Relaxed point defects in YCuTeO (P4/nmm)

Each is one defect in a periodic cell, named by the atoms that it adds and removes. Nearby atoms may have rearranged, and its site needn't be the most stable one. Unless it was free, the lattice is the bulk crystal's, which may come from another functional.

Y in place of one Cu atom (Cu15O16Te16Y17, charge +2), loosely relaxed in r2SCAN:
64
Lattice="-7.9638 -7.9638 0 7.9638 -7.9638 0 0 -7.9638 9.3883" pbc="T T T"
O 1.007 -12.939 0.01
O -6.957 -8.958 0.011
O -3 -8.961 0.022
O -4.974 -6.966 0.032
O -1.003 -6.966 0.006
O -3.001 -4.972 0.02
Y 0.97 -14.929 1.043
Y -2.987 -10.978 1.043
Y 0.989 -10.924 1.046
Y 4.977 -10.922 1.048
Y 0.988 -3.011 1.047
Y -2.967 -6.965 1.05
Y 1 -6.966 1.059
Y 4.965 -6.967 1.055
Te -1.014 -16.937 2.912
Te -4.976 -12.941 2.946
Te -1.021 -12.919 2.904
Te -0.959 -8.982 2.894
Te 2.999 -8.955 2.946
Te -0.97 -4.953 2.898
Te 2.97 -12.737 2.966
Te -4.967 -9.162 2.958
Cu -1.104 -14.919 4.602
Cu -0.864 -6.969 4.572
Cu 0.851 -17.104 4.681
Cu -2.984 -16.91 4.69
Cu -4.97 -14.929 4.7
Y 2.964 -14.931 4.672
Cu -2.996 -12.935 4.685
Cu 0.806 -12.803 4.719
Cu 5.117 -12.769 4.669
Cu 6.97 -10.957 4.69
Cu -0.992 -10.94 4.689
Cu -2.816 -9.101 4.681
Cu 1.008 -8.957 4.674
Cu 0.996 -4.977 4.674
Cu -4.979 -11.06 4.835
Cu 2.994 -10.829 4.837
Te -2.994 -14.924 6.444
Te 5.168 -14.924 6.418
Te 1.002 -6.966 6.432
Te 0.958 -18.94 6.485
Te 0.805 -14.941 6.46
Te -2.948 -10.962 6.48
Te 0.958 -10.923 6.48
Te 5.017 -10.924 6.485
Y -0.97 -20.894 8.33
Y -4.973 -16.914 8.32
Y -1.021 -16.925 8.334
Y 2.987 -16.938 8.327
Y -4.974 -12.946 8.319
Y -1.02 -12.936 8.331
Y 2.984 -12.923 8.328
Y -0.972 -8.967 8.33
O -0.988 -22.894 9.386
O -0.993 -18.912 9.387
O 2.988 -18.905 9.372
O 0.992 -16.91 9.367
O 4.976 -16.909 9.364
O 2.986 -14.931 9.354
O 0.989 -12.951 9.366
O 4.976 -12.954 9.362
O 2.986 -10.956 9.371
O -0.995 -10.949 9.387

Y in place of one Cu atom (Cu15O16Te16Y17, charge +1, atomic moments summing to 0.6 μB), loosely relaxed in r2SCAN:
64
Lattice="-7.9638 -7.9638 0 7.9638 -7.9638 0 0 -7.9638 9.3883" pbc="T T T"
O -0.995 -14.929 0.016
O 0.994 -8.949 0.016
O 4.971 -8.947 0.011
O -1 -6.965 0.032
O 2.986 -6.966 0.007
O 0.993 -4.981 0.019
O 4.97 -4.984 0.01
O -0.996 -2.979 0
Y 0.981 -14.929 1.024
Y -2.989 -10.954 1.042
Y 0.991 -10.944 1.047
Y 4.973 -10.942 1.046
Y -2.987 -6.965 1.031
Y 0.991 -2.986 1.048
Y 0.998 -6.966 1.091
Y 4.967 -6.965 1.085
Te 2.982 -12.765 2.85
Te -4.965 -9.139 2.84
Te -0.991 -16.926 2.921
Te -0.996 -12.926 2.918
Te -0.987 -8.968 2.912
Te -0.996 -4.96 2.915
Te -4.975 -12.931 2.969
Te 2.999 -8.967 2.969
Cu -0.981 -14.928 4.64
Cu -0.978 -6.968 4.623
Cu 0.891 -17.054 4.681
Cu -2.965 -16.931 4.686
Cu -4.964 -14.931 4.699
Y 2.964 -14.933 4.674
Cu -2.972 -12.924 4.683
Cu 0.857 -12.838 4.713
Cu 5.081 -12.811 4.67
Cu 6.974 -10.955 4.689
Cu -0.992 -10.942 4.689
Cu -2.869 -9.077 4.673
Cu 0.992 -8.975 4.671
Cu 0.982 -4.957 4.675
Cu -4.976 -10.951 4.782
Cu 2.993 -10.951 4.784
Te -2.973 -14.927 6.417
Te 0.992 -6.967 6.406
Te 0.981 -18.919 6.468
Te 5.145 -14.93 6.528
Te -2.97 -10.951 6.465
Te 0.981 -10.941 6.463
Te 4.997 -10.946 6.466
Te 0.819 -14.928 6.574
Y -0.993 -20.899 8.331
Y -4.976 -16.916 8.294
Y -0.999 -16.92 8.341
Y -4.976 -12.942 8.295
Y -0.999 -12.937 8.343
Y -0.993 -8.96 8.331
Y 2.985 -16.924 8.351
Y 2.983 -12.934 8.351
O 1 -20.905 9.367
O -0.995 -18.914 9.386
O 2.986 -18.91 9.357
O -3 -16.918 9.37
O -4.979 -14.929 9.38
O -3.001 -12.94 9.373
O 2.985 -10.948 9.356
O 1 -8.953 9.367

Cu in place of one O atom (Cu17O15Te16Y16, charge +1), loosely relaxed in r2SCAN:
64
Lattice="-7.9638 -7.9638 0 7.9638 -7.9638 0 0 -7.9638 9.3883" pbc="T T T"
O -2.957 -12.968 0.02
O 1.034 -12.942 0.023
O -0.97 -10.962 0.018
O 3.013 -10.852 0.038
O -6.93 -8.959 0.023
O 0.989 -8.943 0.024
O 5.007 -8.934 0.02
O -1.019 -6.969 0.002
O 0.99 -4.995 0.024
O 3.013 -3.086 0.037
O -0.969 -2.977 0.017
O -0.973 -14.933 0.061
O 2.982 -6.969 0.074
Y -3.044 -6.969 0.933
Y -2.952 -10.987 1.101
Y 1.016 -10.952 1.09
Y 5.013 -10.914 1.102
Y 0.962 -6.969 1.112
Y 4.986 -6.969 1.116
Y 1.016 -2.986 1.089
Y 0.883 -14.932 1.293
Te 2.994 -12.965 2.865
Te -1.028 -8.978 2.933
Te -4.974 -8.936 2.868
Te -1.025 -4.96 2.935
Te -1.038 -16.896 3.013
Te -1.036 -12.967 3.016
Te -4.958 -12.928 2.981
Te 3 -8.974 2.981
Cu -0.873 -18.917 4.64
Cu 1.047 -16.89 4.624
Cu 1.053 -12.968 4.62
Cu -0.878 -10.945 4.643
Cu -1.313 -6.972 4.557
Cu 2.939 -14.933 4.683
Cu 4.878 -13.017 4.66
Cu -6.955 -12.835 4.654
Cu 3.046 -10.999 4.704
Cu -4.922 -10.899 4.706
Cu 1.003 -9.062 4.653
Cu -3.087 -8.888 4.66
Cu 2.95 -6.968 4.711
Cu -3.048 -16.893 4.799
Cu -1.148 -14.933 4.808
Cu -3.047 -12.969 4.803
Te 0.817 -6.968 6.277
Te 1.037 -18.856 6.437
Te 0.947 -14.929 6.42
Te 1.04 -11.007 6.436
Te 5.084 -11.03 6.391
Te -2.885 -10.873 6.395
Te -3.1 -14.932 6.537
Te 4.906 -14.934 6.491
Y -4.854 -17.268 8.144
Y -4.852 -12.596 8.144
Y -0.968 -16.938 8.331
Y 2.999 -16.856 8.349
Y 2.999 -13.01 8.348
Y -0.967 -12.927 8.33
Y -0.948 -20.926 8.362
Cu -5.773 -14.932 8.447
Y -0.948 -8.939 8.363
O -3.003 -16.971 9.343
O -3.001 -12.893 9.342

Cu in place of one O atom (Cu17O15Te16Y16, charge -1), loosely relaxed in r2SCAN:
64
Lattice="-7.9638 -7.9638 0 7.9638 -7.9638 0 0 -7.9638 9.3883" pbc="T T T"
O -0.973 -14.933 0.047
O -1.031 -10.938 0.004
O 2.98 -10.875 0
O -3.058 -8.944 0.012
O 0.982 -8.929 0.016
O -3.046 -4.987 0.039
O 0.984 -5.007 0.013
O -1.027 -2.996 0.014
O -2.996 -12.94 0.071
O 4.969 -8.961 0.085
O -0.98 -6.967 0.126
O 2.984 -6.97 0.123
Y 1.054 -14.935 0.999
Y 0.973 -10.941 1.026
Y 0.982 -2.992 1.023
Y 4.948 -10.966 1.096
Y -3.022 -10.925 1.076
Y 4.997 -6.966 1.123
Y 0.997 -6.967 1.15
Y -2.738 -6.948 1.55
Te -0.979 -16.864 2.931
Te -0.991 -12.988 2.926
Te 2.897 -12.85 2.868
Te -5.045 -9.032 2.866
Te -4.948 -12.932 3.015
Te -0.895 -9.128 2.989
Te 3.017 -8.953 3.029
Te -0.886 -4.787 2.985
Cu 4.964 -13.708 4.228
Cu -2.996 -8.123 4.227
Cu -0.751 -6.954 4.411
Cu 2.763 -14.923 4.473
Cu -0.998 -18.703 4.734
Cu 1.032 -16.898 4.682
Cu -1.024 -14.923 4.727
Cu 1.001 -12.984 4.682
Cu -1.021 -11.145 4.725
Cu -2.944 -16.879 4.759
Cu -4.924 -14.918 4.769
Cu -2.952 -12.981 4.757
Cu -6.892 -12.932 4.786
Cu 2.89 -10.965 4.766
Cu -5.06 -10.929 4.761
Cu 1.06 -8.968 4.785
Te 4.965 -11.036 6.375
Te -3.003 -10.892 6.399
Te 0.917 -18.847 6.474
Te -2.981 -14.932 6.537
Te 0.998 -14.94 6.464
Te 0.901 -11.027 6.464
Te 0.979 -6.972 6.455
Te 4.968 -14.943 6.673
Y -5.028 -17.232 8.076
Y -5.015 -12.655 8.118
Y -1.037 -20.924 8.338
Y 2.997 -13.029 8.347
Y -1.039 -8.945 8.341
Y -1.061 -16.883 8.396
Y 2.999 -16.847 8.357
Y -1.059 -12.975 8.4
Cu -4.411 -14.963 9
O 1.002 -20.876 9.316
O 1.006 -8.989 9.307
O 2.979 -11.03 9.366

Cu in place of one Te atom (Cu17O16Te15Y16, charge -1), relaxed in r2SCAN:
64
Lattice="-7.9638 -7.9638 0 7.9638 -7.9638 0 0 -7.9638 9.3883" pbc="T T T"
O -1.015 -6.965 0.148
O 0.983 -8.979 0.169
O 3.004 -6.967 0.189
O 0.984 -4.955 0.172
Y 0.998 -14.931 0.996
Y -2.993 -10.953 1.022
Y 4.971 -10.945 1.021
Y 0.99 -11 1.077
Y -3.037 -6.968 1.066
Y 5.03 -6.968 1.088
Y 0.99 -2.932 1.081
Y 0.989 -6.969 1.167
Te 3.008 -12.931 2.843
Te -4.958 -8.967 2.845
Te -1.006 -16.939 2.877
Te -1.007 -12.927 2.869
Te -4.977 -12.912 3.029
Te -1.023 -8.964 3.017
Te 2.988 -8.983 3.023
Te -1.025 -4.974 3.02
Cu 1.046 -16.575 4.629
Cu 1.04 -13.278 4.626
Cu -4.743 -14.937 4.728
Cu -0.71 -14.929 4.666
Cu 2.818 -14.923 4.671
Cu 4.906 -12.952 4.695
Cu -2.94 -12.919 4.677
Cu -1.048 -10.991 4.693
Cu 3.005 -11.025 4.687
Cu -4.962 -10.872 4.693
Cu 6.903 -10.919 4.697
Cu -3.055 -8.954 4.695
Cu 5.012 -8.994 4.682
Cu -7 -12.731 4.77
Cu 0.968 -9.162 4.768
Cu -1.168 -6.975 4.77
Te 1.02 -6.966 6.319
Te 0.97 -18.61 6.364
Te -2.696 -14.935 6.39
Te 4.759 -14.932 6.433
Te 0.982 -11.251 6.363
Te -3.004 -10.948 6.444
Cu 1.053 -14.925 6.55
Te 4.957 -10.966 6.45
Y -1.02 -20.885 8.279
Y -4.958 -16.95 8.275
Y -4.955 -12.914 8.272
Y -1.02 -8.98 8.278
Y -0.914 -16.842 8.381
Y 2.898 -16.832 8.385
Y -0.911 -13.018 8.379
Y 2.899 -13.03 8.384
O 0.993 -20.903 9.298
O -2.992 -16.915 9.346
O -4.977 -14.931 9.29
O 6.974 -14.933 9.31
O -2.99 -12.947 9.346
O 0.992 -8.957 9.299
O -0.986 -18.916 9.35
O 2.971 -18.912 9.353
O 4.975 -16.908 9.362
O 4.975 -12.955 9.364
O 2.97 -10.952 9.357
O -0.985 -10.947 9.353

Cu in place of one Te atom (Cu17O16Te15Y16, charge -3), loosely relaxed in r2SCAN:
64
Lattice="-7.9638 -7.9638 0 7.9638 -7.9638 0 0 -7.9638 9.3883" pbc="T T T"
O 1.006 -4.954 0.047
O 1.007 -8.998 0.065
O -1.049 -6.971 0.105
O 3.075 -6.975 0.139
Y 1.006 -10.97 1.045
Y 4.979 -10.977 0.972
Y -2.983 -10.944 0.972
Y 1.013 -6.973 0.984
Y 1.006 -2.982 1.044
Y 1.004 -14.932 1.103
Y -3.051 -6.972 1.078
Y 5.058 -6.975 1.104
Te -1.012 -16.926 2.909
Te -4.991 -12.886 2.927
Te -1.012 -12.927 2.89
Te 3.042 -12.934 2.877
Te -4.937 -8.952 2.895
Te -0.991 -9.009 2.916
Te 2.975 -9.019 2.927
Te -0.989 -4.942 2.924
Cu -0.948 -6.984 4.522
Cu 2.763 -6.974 4.465
Cu 0.94 -16.048 4.574
Cu 0.903 -13.601 4.75
Cu -2.941 -12.901 4.651
Cu 4.932 -12.942 4.68
Cu -6.98 -12.791 4.736
Cu 3.091 -10.973 4.675
Cu 6.892 -10.978 4.685
Cu -4.868 -10.946 4.674
Cu -1.062 -10.948 4.679
Cu 0.971 -9.057 4.719
Cu -3.015 -8.989 4.673
Cu 5.01 -9.037 4.653
Cu 2.924 -14.842 5.385
Cu -0.958 -14.915 5.681
Te 1.013 -18.608 6.279
Te -3.322 -14.949 6.314
Te 1.008 -11.195 6.294
Te 5.198 -14.947 6.417
Te 0.948 -6.951 6.377
Te -2.967 -10.964 6.464
Te 4.993 -10.973 6.469
Cu 1.057 -14.96 6.831
Y -0.988 -20.9 8.305
Y -4.976 -16.936 8.299
Y -0.92 -16.809 8.279
Y 2.951 -16.801 8.276
Y -0.922 -13.071 8.266
Y 2.953 -13.082 8.268
Y -4.978 -12.94 8.286
Y -0.986 -8.977 8.313
O 0.999 -20.912 9.343
O -0.971 -18.902 9.312
O 2.986 -18.909 9.305
O -2.995 -16.901 9.312
O -2.993 -12.975 9.299
O 4.998 -12.96 9.345
O -0.97 -10.977 9.316
O 2.985 -10.971 9.312
O -0.955 -22.9 9.374
O 5.001 -16.918 9.352
O -5.009 -14.935 9.36
O 0.998 -8.959 9.354

Cu in place of one Te atom (Cu17O16Te15Y16, charge -2, atomic moments summing to 0.6 μB), relaxed in r2SCAN:
64
Lattice="-7.9638 -7.9638 0 7.9638 -7.9638 0 0 -7.9638 9.3883" pbc="T T T"
O 0.987 -8.989 0.089
O -1.027 -6.982 0.072
O 0.991 -4.975 0.085
O 3.038 -6.985 0.165
Y -2.968 -10.957 0.998
Y 4.979 -10.982 0.986
Y 0.99 -14.932 1.066
Y 0.986 -10.981 1.053
Y -3.035 -6.978 1.062
Y 0.992 -6.982 1.065
Y 5.046 -6.983 1.099
Y 0.992 -2.985 1.078
Te -4.97 -12.911 2.947
Te -1.023 -12.918 2.865
Te 3.053 -12.914 2.862
Te 2.97 -9.014 2.937
Te -4.973 -8.945 2.946
Te -1.031 -16.943 2.958
Te -1.02 -8.992 2.969
Te -0.997 -4.984 2.961
Cu 0.903 -15.812 4.268
Cu 2.907 -6.987 4.543
Cu 0.928 -13.382 4.701
Cu -2.922 -12.938 4.678
Cu 4.957 -12.945 4.699
Cu -6.957 -12.845 4.722
Cu -4.887 -10.971 4.703
Cu -1.008 -11.004 4.694
Cu 3.076 -10.976 4.679
Cu 6.923 -10.998 4.725
Cu 0.989 -9.118 4.71
Cu -3.026 -8.971 4.704
Cu 4.965 -9.025 4.681
Cu -1.092 -6.988 4.673
Cu 2.97 -14.767 4.884
Cu -0.884 -14.775 5.517
Te 1.016 -18.722 6.345
Te 1.026 -11.204 6.339
Te -3.182 -14.965 6.388
Te 0.961 -7.009 6.354
Te 4.967 -14.949 6.464
Te -2.951 -10.971 6.459
Te 4.982 -10.974 6.473
Cu 1.191 -14.952 6.655
Y -0.989 -20.899 8.28
Y -4.977 -16.954 8.318
Y -0.914 -16.839 8.282
Y 2.929 -16.833 8.323
Y 2.947 -13.058 8.332
Y -0.921 -13.047 8.29
Y -4.987 -12.929 8.279
Y -0.995 -8.99 8.304
O 0.99 -20.919 9.343
O -0.979 -18.904 9.312
O 2.978 -18.918 9.336
O -2.99 -16.915 9.338
O 6.993 -14.946 9.345
O -2.99 -12.974 9.311
O -0.97 -10.981 9.337
O 4.996 -16.925 9.361
O -5.004 -14.941 9.352
O 4.998 -12.965 9.356
O 2.977 -10.972 9.361
O 0.99 -8.973 9.364

Cu in place of one Y atom (Cu17O16Te16Y15, charge -2), loosely relaxed in r2SCAN:
64
Lattice="-7.9638 -7.9638 0 7.9638 -7.9638 0 0 -7.9638 9.3883" pbc="T T T"
O -3.002 -12.925 0.045
O -4.957 -10.967 0.047
O -1.012 -10.933 0.041
O 3.008 -10.932 0.047
O -2.973 -8.975 0.041
O 0.994 -8.96 0.031
O 4.964 -8.975 0.044
O -0.997 -6.968 0.032
O 2.99 -6.968 0.036
O -2.972 -4.959 0.041
O 0.993 -4.976 0.032
O -1.012 -3.003 0.041
Cu 0.999 -14.931 0.198
Y 0.994 -10.988 1.091
Y -2.989 -10.949 1.129
Y 4.975 -10.949 1.13
Y -3.032 -6.968 1.085
Y 0.991 -6.968 1.092
Y 5.017 -6.968 1.094
Y 0.993 -2.947 1.091
Te -0.977 -16.909 2.933
Te -0.978 -12.952 2.933
Te 2.975 -12.957 2.937
Te -4.993 -8.94 2.937
Te -4.992 -12.957 2.986
Te -0.985 -8.949 2.981
Te 2.976 -8.946 2.985
Te -0.983 -4.986 2.98
Cu 0.993 -16.878 4.669
Cu -0.934 -14.929 4.675
Cu 2.938 -14.931 4.686
Cu 0.994 -12.979 4.668
Cu -6.972 -12.943 4.73
Cu -2.947 -12.878 4.656
Cu 4.944 -12.887 4.664
Cu -1.047 -10.991 4.681
Cu 3.057 -10.992 4.673
Cu -4.91 -10.912 4.672
Cu 6.916 -10.911 4.68
Cu -3.022 -9.013 4.665
Cu 5.018 -9.022 4.658
Cu 0.991 -8.947 4.727
Cu -0.988 -6.968 4.745
Cu -4.973 -14.934 4.755
Te 0.998 -18.87 6.406
Te -2.935 -14.929 6.403
Te 4.936 -14.93 6.412
Te 0.998 -10.983 6.406
Te 0.999 -14.931 6.49
Te -2.987 -10.953 6.497
Te 4.98 -10.95 6.498
Te 0.997 -6.968 6.477
Y -0.995 -20.905 8.365
Y -4.974 -16.928 8.362
Y -1.001 -16.929 8.36
Y 2.998 -16.929 8.365
Y -4.973 -12.936 8.363
Y -1 -12.934 8.359
Y 2.997 -12.934 8.365
Y -0.995 -8.959 8.364
O 0.996 -20.775 9.293
O -4.86 -14.932 9.293
O 6.857 -14.932 9.309
O 0.996 -9.088 9.293

One Cu vacancy (Cu31O32Te32Y32, charge -1), relaxed in r2SCAN:
127
Lattice="7.9638 7.9638 -9.3883 7.9638 -7.9638 -9.3883 -7.9638 7.9638 -9.3883" pbc="T T T"
Te 6.956 6.96 -25.229
Cu 6.975 4.982 -23.478
Cu 4.981 6.969 -23.464
Cu 8.939 6.96 -23.46
Te 4.98 4.979 -21.723
Te 8.952 4.969 -21.714
Te 4.98 8.961 -21.735
Y 10.95 2.988 -19.851
Y 2.987 6.976 -19.851
Y 6.975 6.989 -19.851
Y 2.987 10.944 -19.851
Y 2.987 2.984 -19.838
Y 6.964 2.988 -19.836
O 2.987 0.996 -18.775
O 6.966 0.996 -18.765
O 10.95 0.996 -18.777
O 0.998 2.985 -18.775
O 4.975 2.984 -18.774
O 8.961 2.986 -18.778
O 2.987 4.986 -18.798
O 6.963 4.983 -18.776
O 0.999 6.972 -18.776
O 4.974 6.972 -18.776
O 2.987 8.959 -18.775
O 6.959 8.96 -18.751
O 0.999 10.948 -18.776
O 4.974 10.948 -18.775
O 2.987 12.933 -18.798
Y 1.01 0.996 -17.679
Y 4.962 0.996 -17.679
Y 8.959 0.996 -17.704
Y 12.942 0.996 -17.705
Y 1.016 4.969 -17.7
Y 4.958 4.969 -17.699
Y 8.959 4.982 -17.718
Y 1.002 8.96 -17.7
Y 4.971 8.96 -17.699
Y 1.015 12.95 -17.7
Te 2.984 -0.954 -15.808
Te 6.979 -1.004 -15.839
Te 10.951 -0.999 -15.83
Te 2.986 2.944 -15.808
Te -1.006 2.995 -15.84
Te 6.98 2.994 -15.839
Te 10.951 2.989 -15.83
Te -0.996 6.967 -15.831
Te 2.987 6.962 -15.816
Te 6.97 6.966 -15.83
Te -0.996 10.953 -15.831
Te 2.987 10.956 -15.816
Cu 6.963 -2.983 -14.089
Cu 10.952 -2.987 -14.085
Cu 2.987 -2.932 -14.086
Cu 4.989 -1.01 -14.075
Cu 8.954 -0.994 -14.076
Cu -0.947 0.996 -14.103
Cu 6.921 0.995 -14.103
Cu 10.951 0.995 -14.094
Cu -2.982 2.988 -14.076
Cu 0.98 3.001 -14.073
Cu 4.993 2.999 -14.073
Cu 8.956 2.988 -14.076
Cu 2.987 4.922 -14.086
Cu -0.987 4.974 -14.09
Cu 6.963 4.972 -14.089
Cu -2.985 6.969 -14.075
Cu 0.994 6.967 -14.072
Cu 4.978 6.965 -14.073
Cu -0.995 8.96 -14.095
Cu 2.987 8.959 -14.088
Cu -2.985 10.953 -14.075
Cu 0.994 10.956 -14.073
Te 1.016 0.998 -12.352
Te 4.957 0.995 -12.355
Te 4.984 -2.996 -12.326
Te 8.958 -2.985 -12.335
Te 8.956 0.997 -12.346
Te -2.984 4.98 -12.335
Te 0.99 4.989 -12.326
Te 4.985 4.988 -12.326
Te 8.959 4.98 -12.335
Te -2.984 8.962 -12.334
Te 0.993 8.962 -12.335
Te 4.981 8.96 -12.335
Y 2.987 -0.98 -10.487
Y 6.962 -0.975 -10.464
Y -0.989 2.967 -10.463
Y 2.987 2.972 -10.487
Y 6.962 2.967 -10.464
Y 2.987 6.968 -10.463
Y 6.973 -4.975 -10.448
Y -4.977 6.972 -10.45
Y -1 6.968 -10.448
Y 6.973 6.967 -10.449
O 6.971 -6.968 -9.378
O 4.976 -4.977 -9.39
O 2.987 -2.983 -9.4
O 6.974 -2.981 -9.388
O 0.998 -0.992 -9.391
O 4.975 -0.992 -9.392
O 2.987 0.996 -9.392
O 6.977 0.996 -9.364
O 0.998 2.985 -9.391
O 4.975 2.984 -9.392
O -1 4.973 -9.387
O 2.987 4.975 -9.401
O 6.973 4.973 -9.388
O -6.966 6.972 -9.386
O -2.989 6.972 -9.386
O 0.997 6.97 -9.389
O 4.976 6.97 -9.39
Y 4.978 -2.981 -8.33
Y 1 0.996 -8.327
Y 4.974 0.996 -8.327
Y -3.006 4.987 -8.311
Y 0.995 4.973 -8.33
Y 4.978 4.973 -8.33
Te 2.987 -0.996 -6.443
Te -0.993 2.988 -6.442
Te 2.987 2.987 -6.443
Cu 2.988 -2.986 -4.698
Cu 0.995 -0.995 -4.687
Cu -0.994 0.995 -4.707
Cu 2.988 0.996 -4.702
Cu -2.986 2.991 -4.685
Cu 0.995 2.989 -4.687
Te 0.996 0.997 -2.947
